Relaxed surfaces of Te3S5Ga8 (R3m)

Miller indices refer to the conventional cell with roughly a = 7.6 Å, c = 24.1 Å. A slab's termination, or an adsorbate's site, needn't be the most stable one. Unless it was free, the lattice is the bulk crystal's, which may come from another functional.

A (0001) slab (16 Ga, 10 S and 6 Te atoms), relaxed in r2SCAN+rVV10 with the first 16 atoms held:
32
Lattice="7.5417 0 0 -3.7709 6.5313 0 0 0 27.191" pbc="T T F"
Ga 1.881 1.086 10.935
Ga 5.661 1.086 10.935
Ga 3.771 4.36 10.935
Ga 0 4.354 10.954
S 0 0 11.939
S 3.771 0.003 11.929
S 1.888 3.264 11.929
S 5.654 3.264 11.929
Te 1.895 1.094 15.252
Te 5.647 1.094 15.252
Te 3.771 4.344 15.252
S 0 4.354 15.637
Ga 0 2.244 16.624
Ga -1.827 5.409 16.624
Ga 1.827 5.409 16.624
Ga 3.771 2.177 16.656
Te -1.877 3.271 7.12
Te 1.877 3.271 7.12
Te 0 6.521 7.12
S 0 0 7.522
Ga 1.83 1.056 8.503
Ga 5.712 1.056 8.503
Ga 0 4.354 8.53
Ga 3.771 4.419 8.503
Ga 0 2.185 19.059
Ga 3.771 2.177 19.078
Ga -1.879 5.439 19.059
Ga 1.879 5.439 19.059
S 1.88 1.086 20.041
S 5.661 1.086 20.041
S 3.771 4.36 20.041
S 0 4.354 20.06

A (11-20) slab (24 Ga, 15 S and 9 Te atoms), relaxed in r2SCAN+rVV10 with the first 24 atoms held:
48
Lattice="9.2157 0 0 3.0439 11.5127 0 0 0 25.5821" pbc="T T F"
Ga 4.813 11.264 10.847
Ga 3.929 0.874 10.901
Te 7.737 2.907 10.915
S 2.747 5.18 10.903
Ga 10.058 6.63 10.91
Te 4.651 8.663 10.896
S 8.877 10.936 10.908
Ga 7.899 5.508 10.964
Te 0.057 0.042 12.791
S 4.293 2.298 12.791
Ga 9.486 2.615 12.791
Ga 2.403 3.759 12.791
S 6.53 5.971 12.791
S 10.43 8.061 12.791
Ga 6.404 8.297 12.791
Ga 8.519 9.501 12.791
Ga 7.899 5.508 14.618
Ga 3.929 0.874 14.681
Te 7.737 2.907 14.667
S 2.747 5.18 14.679
Ga 10.058 6.63 14.672
Te 4.651 8.663 14.686
S 8.877 10.936 14.674
Ga 4.813 11.264 14.735
Ga 2.704 0.924 7.153
Te 7.199 9.911 7.228
S 1.584 4.589 7.323
Ga 9.411 6.072 8.105
Te 6.834 5.719 8.407
S 0.577 0.067 8.866
S 4.268 2.248 9.047
S 10.439 7.93 8.992
Ga 6.445 8.21 9.108
Ga 2.44 3.594 9.263
Ga 9.78 2.176 9.511
Ga 8.518 9.21 9.477
Ga 9.78 2.176 16.071
Ga 8.518 9.21 16.105
Ga 2.44 3.594 16.319
S 4.268 2.248 16.535
Ga 6.445 8.21 16.474
S 10.439 7.93 16.59
S 0.577 0.067 16.717
Te 6.834 5.719 17.175
Ga 9.411 6.072 17.477
S 1.584 4.589 18.259
Ga 2.704 0.924 18.43
Te 7.199 9.911 18.354

A (01-18) slab (32 Ga, 20 S and 12 Te atoms), relaxed in r2SCAN+rVV10 with the first 26 atoms held:
64
Lattice="7.5417 0 0 0 19.2177 0 0 0 28.2668" pbc="T T F"
Ga 3.771 11.996 12.021
Ga 0 11.948 12.078
Te 3.771 7.399 12.651
Ga 1.89 15.92 12.876
Ga 5.652 15.92 12.876
S 1.883 18.314 12.856
S 5.659 18.314 12.856
S 0 7.571 12.995
Ga 1.827 8.945 13.444
Ga 5.714 8.945 13.444
Te 1.895 4.454 14.024
Te 5.647 4.454 14.024
S 0 15.359 14.234
S 3.771 15.36 14.244
Ga 0 12.971 14.272
Ga 3.771 12.968 14.253
Ga 3.771 6.029 14.839
Ga 0 6.076 14.781
Te 0 1.48 15.411
Ga 1.881 10.001 15.636
Ga 5.661 10.001 15.636
S 1.888 12.395 15.616
S 5.654 12.395 15.616
S 3.771 1.652 15.755
Ga 1.944 3.025 16.204
Ga 5.598 3.025 16.204
Te 3.771 0.785 7.04
S 0 0.557 7.576
Te 1.938 16.502 8.467
Te 5.604 16.502 8.467
Ga 1.866 1.208 8.8
Ga 5.675 1.208 8.8
Ga 3.771 18.238 9.207
Ga 0 18.06 9.272
Te 0 13.418 9.872
S 3.771 13.539 10.219
Ga 1.972 14.959 10.642
Ga 5.57 14.959 10.642
Ga 1.885 2.686 10.738
Ga 5.656 2.686 10.738
Te 1.874 10.383 11.24
Te 5.668 10.383 11.24
Ga 0 18.937 11.557
Ga 3.771 18.986 11.561
S 0 1.997 11.999
S 3.771 2.028 12.028
Ga 3.771 18.864 16.812
Ga 0 7.154 16.957
Ga 3.771 7.155 16.974
S 0 9.512 16.99
S 3.771 9.511 16.974
Te 1.778 17.515 17.397
Te 5.764 17.515 17.397
Ga 0 0.202 17.762
Ga 1.869 4.287 18.299
Ga 5.673 4.287 18.299
S 1.882 6.648 18.287
S 5.66 6.648 18.287
S 0 3.909 19.639
S 3.771 3.97 19.66
Ga 0 1.542 19.81
Ga 3.771 1.826 20.47
S 1.863 0.977 21.056
S 5.679 0.977 21.056

A (10-14) slab (24 Ga, 15 S and 9 Te atoms), relaxed in r2SCAN+rVV10 with the first 18 atoms held:
48
Lattice="7.5417 0 0 0 11.9083 0 0 0 27.6017" pbc="T T F"
Ga 0 4.882 11.562
Ga 3.771 4.953 11.585
Ga 1.89 8.981 12.058
Ga 5.652 8.981 12.058
S 0 10.451 12.07
S 3.771 10.46 12.064
Te 1.895 4.788 13.35
Te 5.647 4.788 13.35
Ga 1.944 7.344 13.858
Ga 5.598 7.344 13.858
S 1.888 0.934 14.3
S 5.654 0.934 14.3
Ga 0 11.38 14.27
Ga 3.771 11.363 14.279
S 3.771 7.442 15.3
Te 0 7.187 15.588
Ga 0 9.729 16.04
Ga 3.771 9.658 16.017
Ga 0 2.511 6.698
Te 1.859 0.685 7.606
Te 5.683 0.685 7.606
S 3.771 5.911 7.635
S 0 6.233 7.696
Ga 1.727 4.622 7.855
Ga 5.815 4.622 7.855
Ga 1.816 2.617 9.284
Ga 5.725 2.617 9.284
Ga 3.771 6.663 9.849
Ga 0 6.732 9.942
S 1.902 8.168 9.912
S 5.64 8.168 9.912
S 0 2.668 10.789
Te 3.771 2.371 10.99
Ga 1.906 1.799 16.418
Ga 5.636 1.799 16.418
S 0 3.191 16.51
S 3.771 3.258 16.502
Te 1.891 9.688 17.897
Te 5.651 9.688 17.897
Ga 1.872 0.366 18.349
Ga 5.67 0.366 18.349
Ga 0 3.176 18.838
Ga 3.771 3.446 18.821
Ga 0 6.431 18.914
S 1.789 4.444 19.489
S 5.753 4.444 19.489
S 0 0.987 19.626
Te 3.771 1.069 20.046
